Relaxed surfaces of Zr3Te (I-4)

Miller indices refer to the conventional cell with roughly a = 11.4 Å, c = 5.7 Å. A slab's termination, or an adsorbate's site, needn't be the most stable one. Unless it was free, the lattice is the bulk crystal's, which may come from another functional.

A (110) slab (8 Te and 24 Zr atoms), relaxed in r2SCAN:
32
Lattice="5.6647 0 0 2.8324 8.0549 0 0 0 29.5432" pbc="T T F"
Te 4.086 6.107 7.686
Zr 5.807 3.75 7.853
Zr 6.958 6.62 7.948
Zr 1.435 0.925 8.327
Te 4.241 1.435 8.513
Zr 2.645 3.927 9.265
Zr 2.805 7.23 10.468
Zr 5.896 5.482 10.553
Zr 5.862 2.479 10.887
Zr 2.815 0.773 11.025
Zr 2.639 4.215 12.283
Te 4.416 6.627 12.794
Te 4.113 1.973 13.37
Zr 7.243 7.098 13.437
Zr 1.282 1.303 13.81
Zr 5.735 4.284 13.972
Zr 2.902 3.771 15.571
Zr 4.115 6.752 15.733
Zr 4.411 0.957 16.106
Te 6.946 6.082 16.173
Te 1.584 1.427 16.75
Zr 5.472 3.839 17.26
Zr 5.648 7.282 18.518
Zr 3.029 5.576 18.656
Zr 3.064 2.573 18.99
Zr 5.637 0.825 19.075
Zr 5.477 4.128 20.278
Te 7.074 6.62 21.03
Zr 4.267 7.13 21.216
Zr 4.125 1.434 21.595
Zr 2.975 4.305 21.69
Te 1.253 1.948 21.857

A (101) slab (12 Te and 36 Zr atoms), relaxed in r2SCAN with the first 21 atoms held:
48
Lattice="8.5384 0 0 0.9396 8.4865 0 0 0 29.8824" pbc="T T F"
Zr 5.943 0.514 12.054
Te 8.047 2.792 12.238
Te 4.161 8.14 12.572
Zr 2.594 5.643 12.678
Zr 2.377 2.428 12.891
Zr 5.447 3.62 13.227
Te 8.636 7.229 13.631
Zr 5.765 6.42 14.273
Zr 8.715 4.482 14.561
Zr 7.743 1.45 14.835
Zr 4.523 1.212 14.923
Zr 2.591 7.803 15.034
Zr 3.403 4.624 15.477
Te 1.869 2.178 15.775
Zr 6.22 3.993 16.311
Zr 8.124 6.975 16.528
Zr 5.003 7.318 17.126
Te 6.168 1.109 17.31
Te 2.282 6.457 17.644
Zr 0.715 3.96 17.751
Zr 0.498 0.745 17.963
Te 5.201 1.492 7.45
Zr 4.798 7.23 7.752
Zr 4.282 4.304 7.952
Te 1.072 0.454 8.338
Zr 7.194 5.272 8.314
Zr 7.589 8.07 9.265
Zr 2.163 6.175 9.431
Zr 6.405 2.911 9.842
Zr 1.088 3.114 9.775
Zr 3.572 0.908 9.913
Zr 5.307 6.279 10.503
Te 3.762 3.815 10.728
Zr 8.175 5.634 11.22
Zr 0.529 0.171 11.337
Zr 3.552 1.879 18.27
Te 6.84 5.526 18.716
Zr 3.936 4.712 19.199
Zr 6.798 2.791 19.669
Zr 6.71 8.204 19.856
Zr 3.511 7.962 20.054
Zr 0.815 6.049 20.17
Zr 1.594 2.941 20.404
Te 8.407 0.487 20.927
Zr 4.381 2.518 21.288
Zr 6.015 5.324 21.495
Zr 3.149 5.359 21.961
Te 5.211 8.01 22.45

A (121) slab (12 Te and 36 Zr atoms), relaxed in r2SCAN with the first 18 atoms held:
48
Lattice="8.5384 0 0 2.8187 11.3639 0 0 0 26.3355" pbc="T T F"
Zr 6.22 3.474 11.288
Zr 3.316 11.195 11.26
Te 6.168 0.448 11.681
Zr 3.403 4.411 11.753
Zr 5.765 6.556 12.029
Te 8.636 7.567 12.242
Te 1.869 2.089 12.579
Zr 8.715 4.694 12.636
Te 4.161 8.854 12.783
Zr 6.882 9.856 12.863
Zr 10.003 9.815 13.551
Zr 7.743 1.858 13.744
Zr 4.523 1.606 13.772
Zr 2.594 6.573 13.802
Zr 5.447 4.517 14.215
Zr 4.47 11.223 14.518
Zr 2.377 3.601 15.048
Zr 8.1 7.244 15.076
Te 7.081 7.944 7.844
Zr 7.091 11.034 7.856
Te 6.87 3.747 8.311
Zr 1.663 0.583 8.359
Zr 4.035 2.783 8.623
Te 2.653 9.654 8.697
Te 2.322 5.16 8.82
Zr 6.737 0.89 8.917
Zr 5.09 5.967 9.207
Zr 8.181 6.029 9.822
Zr 5.361 9.177 9.905
Zr 0.778 2.873 9.961
Zr 8.588 9.439 10.013
Zr 3.557 0.723 10.619
Zr 2.635 7.464 10.704
Te 8.053 4.249 15.411
Zr 5.306 8.138 15.437
Zr 7.629 10.298 15.772
Te 3.758 5.9 16.229
Zr 5.895 2.38 16.413
Zr 2.114 8.425 16.418
Te 10.545 11.358 16.423
Te 3.236 1.252 16.758
Zr 0.625 2.474 17.323
Zr 6.317 5.382 17.474
Zr 9.68 5.616 17.453
Zr 4.68 10.131 17.49
Zr 7.147 8.129 17.876
Zr 3.585 3.842 18.137
Zr 4.241 7.367 18.593

A (301) slab (16 Te and 48 Zr atoms), relaxed in r2SCAN with the first 23 atoms held:
64
Lattice="11.3914 0 0 5.6957 10.2295 0 0 0 27.5501" pbc="T T F"
Zr 7.81 9.61 11.945
Zr 5.919 0.993 11.988
Zr 7.307 4.577 12.181
Zr 12.566 5.864 12.185
Zr 5.472 7.493 12.465
Zr 12.329 2.699 12.606
Zr 4.085 4.328 12.552
Zr 13.865 9.115 12.947
Zr 8.918 2.055 13.305
Te 11.016 0.053 13.377
Te 8.103 7.02 13.636
Zr 10.217 4.821 13.742
Zr 10.454 8.713 13.808
Zr 3.582 1.316 14.144
Te 6.071 2.897 14.222
Te 14.68 6.602 14.26
Zr 13.505 4.086 15.099
Zr 5.919 5.699 15.142
Zr 6.871 0.34 15.339
Zr 7.307 9.282 15.335
Zr 11.168 1.969 15.619
Zr 15.476 9.033 15.706
Zr 12.329 7.404 15.76
Te 11.801 3.829 7.77
Te 8.937 7.425 7.919
Zr 15.767 9.577 7.902
Zr 9.405 2.106 8.067
Zr 11.644 6.565 8.935
Zr 8.024 4.87 8.992
Zr 12.995 10.186 9.07
Zr 1.057 1.276 9.193
Zr 5.527 2.566 9.308
Zr 6.547 8.302 9.541
Zr 9.746 9.803 9.451
Zr 13.806 4.369 9.814
Te 5.252 5.527 9.934
Zr 14.566 7.595 10.15
Te 8.105 2.349 10.57
Zr 10.557 3.952 10.63
Zr 10.155 0.194 10.686
Zr 9.282 6.778 10.969
Te 3.291 1.899 11.086
Te 11.748 8.425 11.098
Zr 8.198 3.513 16.097
Te 11.013 4.758 16.489
Zr 8.923 6.761 16.478
Te 2.443 1.541 16.685
Zr 4.758 3.173 16.872
Zr 10.27 9.585 16.994
Zr 3.554 6.016 17.303
Te 5.983 7.675 17.522
Te 9.03 1.006 17.582
Zr 0.47 0.322 18.248
Zr 13.346 8.739 18.196
Zr 6.884 4.952 18.27
Zr 12.962 3.7 18.466
Zr 11.133 6.628 18.721
Zr 6.46 1.734 18.775
Zr 9.743 3.62 18.779
Zr 8.351 8.364 18.989
Zr 3.334 1.308 19.41
Zr 4.421 3.965 19.753
Te 13.757 6.205 20.03
Te 11.02 9.381 19.969

A (141) slab (20 Te and 60 Zr atoms), relaxed in r2SCAN with the first 31 atoms held:
80
Lattice="11.7082 0 0 -1.4304 12.6415 0 0 0 27.5033" pbc="T T F"
Zr 6.013 9.508 11.505
Te 9.882 0.793 11.608
Te 5.677 0.999 12.466
Zr 9.697 5.666 12.499
Zr 1.794 6.228 12.554
Zr -0.227 2.964 12.812
Zr 0.471 10.627 12.866
Zr 8.041 2.669 12.978
Te 4.169 7.906 13.071
Zr 2.728 1.055 13.248
Zr 5.055 3.779 13.229
Zr 8.663 8.978 13.223
Zr 3.519 10.939 13.237
Zr 6.652 11.889 13.362
Zr 6.76 6.564 13.498
Te -0.422 7.829 13.696
Zr 10.124 12.512 13.988
Te 2.285 3.797 14.091
Te 9.789 4.002 14.95
Zr 2.1 8.669 14.982
Zr 5.905 9.231 15.037
Zr 6.013 0.989 15.349
Zr 3.884 5.968 15.295
Zr 0.444 5.672 15.461
Te 8.28 10.909 15.554
Zr 9.06 1.302 15.72
Zr 6.839 4.059 15.731
Zr 9.166 6.783 15.712
Zr 1.066 11.981 15.706
Zr 0.486 2.251 15.845
Zr -0.837 9.567 15.981
Te 7.752 7.588 7.24
Zr -0.226 12.103 7.806
Te 7.57 1.991 8.033
Zr 1.638 9.48 7.963
Zr 3.973 4.626 8.173
Zr 10.148 9.214 8.157
Zr 6.869 4.987 8.354
Te 3.122 1.691 8.512
Zr 10.083 6.012 8.521
Zr 4.94 7.672 8.484
Zr 7.26 10.279 8.465
Zr 10.146 0.53 8.562
Zr 0.461 2.987 8.623
Te 4.356 10.539 8.788
Zr 1.937 6.53 9.152
Zr 9.372 3.253 10.032
Zr 5.534 2.669 10.051
Te 0.175 10.578 10.107
Zr 8.018 7.617 10.285
Zr 5.975 12.592 10.266
Zr 2.575 12.247 10.408
Te 0.023 4.952 10.634
Zr 0.948 0.752 10.713
Zr -0.566 7.896 10.746
Zr 4.57 5.975 10.836
Zr 2.652 8.92 10.807
Zr 8.946 10.689 10.807
Zr 2.595 3.532 10.921
Te 7.184 4.825 11.231
Te 3.691 10.836 16.141
Zr 3.911 2.751 16.461
Te 6.372 6.832 16.494
Zr 6.208 11.676 17.441
Zr 9.869 12.231 17.537
Te 2.284 7.049 17.732
Zr 9.967 3.864 17.756
Zr 7.996 8.921 17.753
Zr 4.708 8.833 17.912
Zr 1.442 9.905 17.938
Zr 1.657 4.215 17.979
Zr 6.575 2.379 18.104
Zr 10.862 6.98 18.063
Te 1.98 1.198 18.209
Zr 4.734 5.094 18.181
Zr 4.679 0.044 18.312
Zr 7.924 5.669 18.618
Te 9.191 1.155 18.831
Te 10.473 9.763 19.108
Zr 3.977 2.722 19.659

A (411) slab (20 Te and 60 Zr atoms), relaxed in r2SCAN with the first 26 atoms held:
80
Lattice="11.7082 0 0 1.4304 12.6415 0 0 0 26.994" pbc="T T F"
Zr 4.948 5.565 11.261
Zr 1.57 0.425 11.551
Zr 9.806 1.158 12.044
Te 12.131 5.998 12.466
Zr 7.153 10.329 12.5
Te 7.54 5.398 12.66
Zr 3.713 10.222 12.821
Zr 3.64 2.705 12.887
Zr 0.592 3.128 13.125
Zr 9.609 7.419 13.05
Zr 6.925 0.654 13.347
Te 12.91 11.635 13.398
Te 5.406 12.517 13.439
Zr 10.14 10.784 13.543
Zr 5.803 7.578 13.592
Zr 3.045 5.749 13.684
Zr 12.545 8.569 13.744
Zr 9.167 3.429 14.034
Zr 5.695 4.161 14.528
Te 8.02 9.001 14.95
Zr 1.612 0.691 14.983
Te 3.429 8.402 15.143
Zr 9.879 0.584 15.304
Zr 11.237 5.708 15.371
Zr 5.498 10.422 15.533
Zr 8.189 6.131 15.608
Te 8.531 0.135 7.316
Te 5.455 11.985 7.633
Zr 3.669 4.145 7.719
Te 1.806 6.492 7.91
Zr 11.959 4.079 8.003
Te 9.351 5.476 8.146
Zr 6.021 1.501 8.227
Zr 1.41 9.359 8.261
Zr 10.323 10.067 8.31
Zr 2.341 1.562 8.617
Zr 4.638 6.982 8.616
Zr 6.571 4.556 8.676
Zr 9.071 2.499 8.873
Zr 12.494 12.46 8.907
Zr 7.19 10.202 9.176
Zr 3.549 10.818 9.635
Zr 11.301 7.241 9.771
Te 4.467 2.921 10.15
Te 11.693 2.419 10.243
Zr 7.816 7.117 10.184
Zr 1.983 4.624 10.39
Zr 9.266 12.327 10.378
Zr 4.706 0.039 10.609
Zr 2.529 7.788 10.915
Te 5.344 8.653 10.878
Zr 12.359 10.301 10.937
Zr 9.911 4.612 11.032
Te 9.495 9.413 10.956
Zr 7.161 2.745 11.216
Te 7.385 1.997 15.836
Te 11.556 2.929 15.824
Zr 2.794 3.73 15.91
Zr 4.623 1.157 16.035
Zr 1.725 10.555 16.136
Zr 10.63 8.76 16.186
Zr 8.564 11.558 16.191
Zr 5.068 6.417 16.554
Zr 1.6 7.104 16.997
Zr 9.245 3.638 17.49
Zr 7.223 8.631 17.64
Te 3.847 12.01 17.591
Zr 5.776 3.484 17.755
Te 11.175 11.512 17.751
Zr 11.705 1.084 17.908
Zr 4.008 9.1 17.964
Zr 10.279 6.684 18.16
Zr 0.485 4.266 18.331
Zr 2.962 2.08 18.424
Zr 6.704 11.698 18.374
Zr 7.775 0.917 18.465
Te 7.413 5.793 18.532
Te 3.351 5.064 18.612
Zr 12.286 9.032 18.849
Zr 9.308 9.827 19.091

A (211) slab (12 Te and 36 Zr atoms), relaxed in r2SCAN with the first 20 atoms held:
48
Lattice="8.5384 0 0 -2.8187 11.3639 0 0 0 26.6732" pbc="T T F"
Zr 2.318 9.422 11.288
Zr 0.442 1.817 11.433
Zr -0.712 5.075 11.477
Te 1.781 6.587 11.597
Te 3.31 2.236 12.051
Zr 5.136 9.883 12.227
Zr 5.91 0.98 12.345
Zr -0.176 10.764 12.514
Te 6.257 7.121 12.887
Zr 4.955 4.32 13.22
Zr 1.735 4.291 13.471
Te 7.608 3.125 13.697
Zr 3.535 7.196 13.889
Zr 0.414 7.885 13.852
Zr 0.225 0.557 14.398
Zr 2.774 10.148 14.373
Zr 3.258 1.828 15.076
Zr 7.101 5.587 15.221
Zr 5.947 8.845 15.265
Te -0.098 10.356 15.385
Zr -0.478 8.93 7.839
Zr 4.152 5.49 7.983
Te 2.37 9.937 8.046
Zr 7.028 6.065 8.664
Zr 1.8 7.123 8.803
Zr 4.933 8.525 8.787
Te -0.393 3.214 8.961
Zr 6.8 0.461 9.562
Zr 3.746 0.549 9.739
Te -1.809 10.761 9.726
Zr 5.393 3.388 10.022
Zr 2.247 4.179 9.984
Zr 4.592 6.344 10.723
Zr -0.74 8.163 10.673
Zr 6.077 2.179 15.95
Te 1.437 5.979 15.93
Zr 4.127 4.755 16.045
Zr 0.746 3.155 16.322
Zr 3.102 8.152 16.766
Te 4.424 10.818 16.848
Zr -0.089 8.157 17.113
Zr 1.395 0.463 17.524
Zr 1.592 11.064 17.576
Te 5.752 6.934 17.664
Zr 6.804 4.184 18.05
Zr 3.856 2.526 18.061
Zr 6.712 1.455 18.891
Te 0.83 2.777 19.298

A (101) slab (12 Te and 36 Zr atoms), relaxed in r2SCAN with the first 22 atoms held:
48
Lattice="8.5384 0 0 0.9396 8.4865 0 0 0 30.1104" pbc="T T F"
Zr 5.003 7.318 11.947
Te 6.168 1.109 12.132
Te 2.282 6.457 12.466
Zr 0.715 3.96 12.572
Zr 0.498 0.745 12.784
Zr 3.568 1.937 13.12
Te 6.757 5.547 13.525
Zr 3.885 4.737 14.167
Zr 6.836 2.8 14.455
Zr 6.803 8.254 14.729
Zr 3.584 8.016 14.817
Zr 0.712 6.12 14.928
Zr 1.524 2.941 15.371
Te 8.529 0.495 15.668
Zr 4.341 2.31 16.205
Zr 6.245 5.292 16.422
Zr 3.124 5.635 17.02
Te 5.229 7.913 17.204
Te 8.941 4.775 17.538
Zr 7.374 2.278 17.644
Zr 8.097 7.549 17.857
Zr 1.689 0.255 18.193
Zr 2.943 5.511 7.703
Zr 2.449 2.698 7.878
Te 8.633 7.275 8.25
Zr 5.336 3.616 8.25
Zr 5.632 6.399 9.169
Zr 8.869 4.513 9.359
Zr 4.503 1.265 9.741
Zr 7.744 1.443 9.653
Zr 2.686 7.671 9.773
Zr 3.434 4.564 10.46
Te 1.861 2.114 10.617
Zr 6.297 3.944 11.136
Zr 8.136 6.964 11.25
Te 4.935 3.844 18.601
Zr 2.053 3.058 19.172
Zr 4.919 1.099 19.54
Zr 4.821 6.515 19.741
Zr 7.45 4.462 20.045
Zr 1.621 6.34 19.965
Zr 8.267 1.25 20.326
Te 7.445 7.335 20.814
Zr 2.524 0.805 21.206
Zr 4.407 3.567 21.433
Zr 1.267 3.768 21.936
Te 3.323 6.174 22.352
Te 7.062 3.004 22.586

A (130) slab (12 Te and 36 Zr atoms), relaxed in r2SCAN:
48
Lattice="5.6647 0 0 2.8324 18.0113 0 0 0 26.2109" pbc="T T F"
Zr 4.322 7.409 7.891
Te 1.497 7.438 8.033
Zr 2.94 9.938 8.517
Zr 6.043 3.034 8.565
Te 6.858 16.708 8.925
Zr 2.798 4.869 9
Zr 2.77 1.368 9.448
Zr 4.04 16.056 9.482
Te 6.896 12.091 9.553
Zr 5.506 9.466 9.937
Zr 4.082 12.792 9.917
Zr 5.596 5.965 10.104
Zr 5.676 0.57 10.681
Zr 2.958 7.64 10.719
Te 4.394 3.318 10.831
Zr 7.251 14.611 11.057
Zr 1.532 3.334 11.532
Zr 3.037 10.47 11.72
Zr 5.721 17.386 11.856
Te 4.441 14.749 11.974
Zr 5.646 12.008 12.456
Te 1.261 6.062 12.722
Zr 5.453 8.559 12.803
Zr 4.093 5.3 12.892
Zr 4.093 1.905 13.318
Zr 2.62 16.657 13.408
Te 1.261 1.142 13.489
Zr 2.813 13.208 13.755
Te 7.273 10.467 14.237
Zr 2.889 7.83 14.354
Zr 5.869 14.746 14.491
Zr 1.532 3.871 14.679
Zr 4.419 10.605 15.154
Te 4.394 3.886 15.38
Zr 5.676 6.635 15.53
Zr 5.79 17.576 15.492
Zr 5.596 1.239 16.107
Zr 6.915 12.424 16.294
Zr 2.673 15.75 16.274
Zr 6.872 9.16 16.729
Te 4.063 13.125 16.658
Zr 2.77 5.836 16.763
Zr 2.798 2.335 17.211
Te 4.026 8.508 17.286
Zr 6.043 4.171 17.646
Zr 5.772 15.278 17.694
Te 4.329 17.777 18.178
Zr 7.155 17.807 18.32

A (231) slab (16 Te and 48 Zr atoms), relaxed in r2SCAN with the first 24 atoms held:
64
Lattice="8.5384 0 0 -3.8406 15.6003 0 0 0 26.9624" pbc="T T F"
Zr 8.097 1.219 11.185
Zr -0.763 6.27 11.339
Te 5.229 1.92 11.444
Zr 3.531 13.062 11.58
Te 0.93 3.73 11.916
Zr 1.654 8.376 12.014
Zr 4.508 6.483 12.914
Te 1.038 13.539 13.019
Zr 3.124 0.309 13.065
Zr 6.803 3.788 13.102
Zr -1.378 9.337 13.087
Zr -1.834 12.506 13.057
Zr 3.584 3.551 13.19
Te -3.438 14.919 13.231
Zr 4.342 10.359 13.31
Zr 6.245 0.437 13.743
Zr 1.437 5.796 13.944
Zr 1.116 10.847 14.098
Te -1.43 6.496 14.203
Zr 0.712 2.038 14.339
Te 2.809 8.307 14.675
Zr 3.533 12.953 14.774
Zr -2.151 11.059 15.673
Te 6.757 2.515 15.778
Te 5.947 4.207 7.283
Te 1.352 5.767 7.472
Zr 4.171 6.524 7.796
Zr 3.318 0.202 7.912
Zr 3.082 3.397 7.854
Zr 0.716 1.202 8.184
Zr -1.35 6.64 8.469
Zr 5.789 1.633 8.647
Te -0.547 12.829 8.646
Zr 1.843 8.278 8.997
Te 3.572 14.683 9.086
Zr -0.156 3.802 9.176
Te -0.807 8.972 10.106
Zr 5.294 4.702 10.21
Te 3.259 10.45 10.226
Zr 2.616 1.916 10.333
Zr 4.826 7.899 10.291
Zr 2.497 5.706 10.435
Zr -2.258 14.541 10.359
Zr 0.957 14.793 10.396
Zr -2.531 11.305 10.468
Zr 0.594 11.455 11.012
Zr 4.966 4.933 15.561
Zr 3.875 1.418 15.694
Zr 0.17 8.311 15.84
Zr 5.4 8.147 15.898
Zr 0.484 13.774 15.856
Zr -2.324 14.79 16.033
Te 2.329 3.902 16.097
Zr -0.299 5.171 16.451
Zr 3.185 10.373 16.589
Zr 3.025 15.392 16.814
Zr 2.608 6.677 16.925
Te 0.392 10.895 17.264
Zr 0.867 1.753 17.383
Te 4.627 12.674 17.523
Zr -0.235 15.551 18.211
Zr -1.24 12.939 18.549
Zr 1.91 13.176 18.462
Zr -3.294 15.098 19.049

A (210) slab (20 Te and 60 Zr atoms), relaxed in r2SCAN:
80
Lattice="5.6647 0 0 0 25.4719 0 0 0 26.8359" pbc="T T F"
Te 1.13 24.179 7.379
Zr 2.743 0.971 8.036
Te 4.27 20.757 7.951
Te 1.497 7.052 8.068
Zr 0.095 16.301 8.095
Zr 4.312 6.434 8.226
Zr 4.011 23.769 8.311
Zr 5.658 9.602 8.438
Zr 5.643 13.217 8.424
Te 4.178 3.56 8.514
Zr 1.364 4.108 8.484
Zr 2.833 14.879 8.508
Zr 2.53 18.322 8.7
Zr 1.458 21.493 8.75
Zr 0.095 1.215 9.119
Zr 3.181 11.626 9.106
Zr 5.664 19.122 10.114
Zr 3.05 8.833 10.152
Te 4.103 16.754 10.447
Zr 1.508 24.201 10.386
Zr 2.831 5.457 10.74
Zr 0.018 7.252 10.73
Zr 2.696 2.007 10.783
Zr 4.11 21.917 10.782
Te 1.592 13.272 10.851
Zr 1.316 16.168 10.926
Zr 5.516 10.825 10.954
Te 4.339 24.856 10.973
Zr 4.416 13.998 11.213
Zr 0.197 3.878 11.372
Te 1.257 21.542 11.632
Zr 2.858 19.136 11.804
Zr 2.996 11.433 12.605
Zr 0.175 1.134 12.724
Te 1.339 9.077 12.699
Te 4.396 5.637 13.151
Zr 4.176 8.545 13.266
Zr 4.394 16.633 13.287
Zr 2.618 3.151 13.424
Zr 5.45 19.774 13.412
Zr 2.732 25.009 13.379
Zr 1.562 6.292 13.549
Zr 5.564 23.387 13.457
Zr 1.344 14.38 13.57
Te 1.564 17.288 13.685
Te 4.172 13.848 14.137
Zr 3.008 21.79 14.112
Zr 0.164 11.492 14.23
Zr 0.026 3.789 15.032
Te 4.089 1.382 15.204
Zr 3.029 19.047 15.464
Zr 1.584 8.927 15.623
Zr 4.148 6.757 15.91
Zr 2.683 12.1 15.882
Te 1.507 23.54 15.863
Te 4.424 9.653 15.985
Zr 1.278 1.008 16.054
Zr 2.85 15.673 16.106
Zr 5.664 17.468 16.096
Zr 5.528 20.918 16.053
Te 1.271 6.171 16.389
Zr 4.34 24.196 16.45
Zr 2.832 3.802 16.722
Zr 0.217 14.092 16.684
Zr 0.348 11.299 17.73
Zr 2.928 21.71 17.717
Zr 4.29 1.431 18.086
Zr 5.363 4.603 18.135
Zr 0.001 8.045 18.328
Te 1.345 19.365 18.322
Zr 2.811 9.708 18.412
Zr 2.826 13.322 18.397
Zr 4.197 18.817 18.352
Zr 1.178 24.627 18.525
Zr 1.479 16.491 18.61
Zr 2.928 6.623 18.741
Te 4.33 15.873 18.768
Zr 5.575 21.953 18.8
Te 1.438 2.168 18.885
Te 3.963 24.217 19.457

A (321) slab (16 Te and 48 Zr atoms), relaxed in r2SCAN with the first 28 atoms held:
64
Lattice="8.5384 0 0 3.8406 15.6003 0 0 0 25.2886" pbc="T T F"
Zr 7.824 5.825 10.683
Te 9.029 11.46 10.758
Zr 2.318 7.222 11.031
Zr 2.293 1.777 11.133
Zr 4.653 4.099 11.089
Zr 5.414 1.118 11.336
Zr 3.091 10.313 11.347
Zr 10.674 13.766 11.385
Zr 7.455 13.799 11.636
Zr 5.136 7.897 11.831
Zr 8.362 8.821 11.895
Te 1.781 4.547 12.02
Te 4.79 12.722 12.138
Zr 7.826 3.051 12.27
Zr 4.282 15.48 13.019
Te 6.257 5.378 13.141
Zr 5.945 10.402 13.442
Te 3.31 0.436 13.517
Zr 2.774 8.675 13.848
Zr 8.977 11.798 13.791
Zr 8.953 6.353 13.892
Zr 4.955 2.742 14.144
Zr 3.535 5.695 14.095
Zr 9.75 14.89 14.107
Zr 1.735 2.775 14.395
Zr 3.257 12.473 14.59
Zr 6.483 13.398 14.654
Te 8.44 9.123 14.779
Te 5.279 11.697 7.511
Zr 8.056 5.819 7.725
Te 2.361 6.928 7.798
Zr 1.142 1.562 8.102
Zr 4.248 2.623 8.509
Zr 7.945 12.73 8.491
Zr 11.045 11.992 8.59
Zr 10.189 14.996 8.632
Zr 4.981 5.816 8.785
Zr 4 9.139 8.75
Zr 9.475 9.268 8.94
Te 7.274 15.514 9.024
Zr 1.785 4.31 9.137
Zr 7.089 3.31 9.232
Te 6.756 8.142 9.166
Zr 4.852 13.965 9.462
Zr 6.161 10.899 10.268
Te 8.157 0.769 10.4
Te 7.616 1.707 14.801
Zr 5.955 7.604 15.068
Zr 7.06 4.414 15.828
Te 4.404 9.931 16.087
Zr 3.987 14.96 16.148
Zr 3.299 0.721 16.386
Te 1.338 5.013 16.451
Zr 7.085 11.048 16.502
Zr 9.511 13.296 16.583
Zr 4.024 3.84 16.71
Zr 3.099 7.289 16.656
Zr 10.126 10.371 16.742
Zr 8.373 7.451 17.026
Zr 6.053 1.258 17.069
Zr 0.657 2.275 17.227
Zr 3.862 12.351 17.626
Te 6.544 13.707 17.675
Te 5.711 6.236 17.784
